Relaxed surfaces of Y2C (R-3m)

Miller indices refer to the conventional cell with roughly a = 3.6 Å, c = 18.0 Å. A slab's termination, or an adsorbate's site, needn't be the most stable one. Unless it was free, the lattice is the bulk crystal's, which may come from another functional.

A (1 0 -1 10) slab (7 C and 14 Y atoms, net moment 2.5 μB), relaxed in r2SCAN+D4:
21
Lattice="3.6106 0 0 0 12.0807 0 0 0 26.0447" pbc="T T F"
Y 0 6.749 7.796
C 1.805 5.227 8.542
Y 0 3.714 8.978
Y 1.805 9.521 9.219
C 0 7.996 9.865
Y 1.805 6.404 10.617
Y 0 0.215 10.815
C 1.805 10.711 11.372
Y 0 9.14 12.059
Y 1.805 2.872 12.392
C 0 1.29 13.022
Y 1.805 11.788 13.653
Y 0 5.521 13.986
C 1.805 3.949 14.672
Y 0 2.364 15.23
Y 1.805 8.256 15.428
C 0 6.664 16.18
Y 1.805 5.139 16.825
Y 0 10.946 17.067
C 1.805 9.433 17.503
Y 0 7.911 18.249
